Relaxed structures from a DFT study of gaseous Ta(NEt)F3; name: (ethylimido)trifluorotantalum

They can include metastable forms and fragments. An ion may have rearranged or come apart. Learned potentials proposed many of the starting structures.

The neutral form of Ta(NEt)F3 (2 C, 3 F, 5 H, 1 N and 1 Ta atoms, singlet), relaxed in ωB97X-D3(BJ):
12
pbc="F F F"
Ta -0.292 1.274 1.745
C 0.73 -1.234 -1.181
C -0.463 -0.298 -1.016
N -0.402 0.422 0.224
H 0.756 -1.966 -0.371
H 0.666 -1.769 -2.132
H 1.664 -0.669 -1.163
H -1.398 -0.869 -1.048
H -0.496 0.421 -1.842
F 1.343 0.82 2.566
F -0.364 3.126 1.393
F -1.744 0.741 2.824

The cation of Ta(NEt)F3 (2 C, 3 F, 5 H, 1 N and 1 Ta atoms, charge +1, doublet), relaxed in ωB97X-D3(BJ):
12
pbc="F F F"
Ta 1.264 -0.986 1.606
C -0.905 0.354 -1.651
C -0.641 0.885 -0.254
N 0.172 0.099 0.559
H 0.028 0.245 -2.206
H -1.548 1.052 -2.188
H -1.408 -0.614 -1.607
H -1.568 1.072 0.328
H -0.191 1.9 -0.248
F 2.724 0.001 2.087
F 1.825 -2.4 0.583
F 0.248 -1.607 2.991

The anion of Ta(NEt)F3 (2 C, 3 F, 5 H, 1 N and 1 Ta atoms, charge -1, doublet), relaxed in ωB97X-D3(BJ):
12
pbc="F F F"
Ta -0.33 1.849 1.114
C 0.1 -1.9 -0.471
C 0.495 -0.488 -0.915
N 0.239 0.48 0.093
H -0.966 -1.93 -0.228
H 0.307 -2.641 -1.255
H 0.654 -2.175 0.43
H -0.051 -0.248 -1.842
H 1.564 -0.493 -1.186
F 1.21 3.031 1.224
F -1.48 3.439 0.827
F -1.74 1.078 2.208

The neutral form of Ta(NEt)F2 (2 C, 2 F, 5 H, 1 N and 1 Ta atoms, doublet), relaxed in ωB97X-D3(BJ):
11
pbc="F F F"
Ta -1.391 1.7 0.969
C 0.55 -1.515 -0.402
C 0.823 -0.021 -0.547
N -0.155 0.781 0.128
H -0.43 -1.765 -0.814
H 0.56 -1.804 0.652
H 1.309 -2.099 -0.929
H 0.831 0.26 -1.606
H 1.816 0.222 -0.151
F -1.071 3.57 1.062
F -2.84 0.67 1.638

The cation of Ta(NEt)F2 (2 C, 2 F, 5 H, 1 N and 1 Ta atoms, charge +1, singlet), relaxed in ωB97X-D3(BJ):
11
pbc="F F F"
Ta -1.544 1.804 0.551
C 0.562 -1.365 -0.185
C 0.71 0.036 -0.766
N -0.338 0.912 -0.287
H -0.398 -1.805 -0.46
H 0.647 -1.347 0.903
H 1.357 -2.001 -0.579
H 0.634 0.022 -1.857
H 1.669 0.486 -0.499
F -0.646 2.716 1.873
F -2.652 0.542 1.309

The anion of Ta(NEt)F2 (2 C, 2 F, 5 H, 1 N and 1 Ta atoms, charge -1, singlet), relaxed in ωB97X-D3(BJ):
11
pbc="F F F"
Ta -1.391 1.706 0.979
C 0.541 -1.523 -0.45
C 0.851 -0.024 -0.518
N -0.126 0.769 0.139
H -0.43 -1.723 -0.911
H 0.487 -1.844 0.594
H 1.308 -2.117 -0.965
H 0.936 0.268 -1.577
H 1.845 0.149 -0.074
F -1.245 3.626 0.907
F -2.775 0.713 1.876
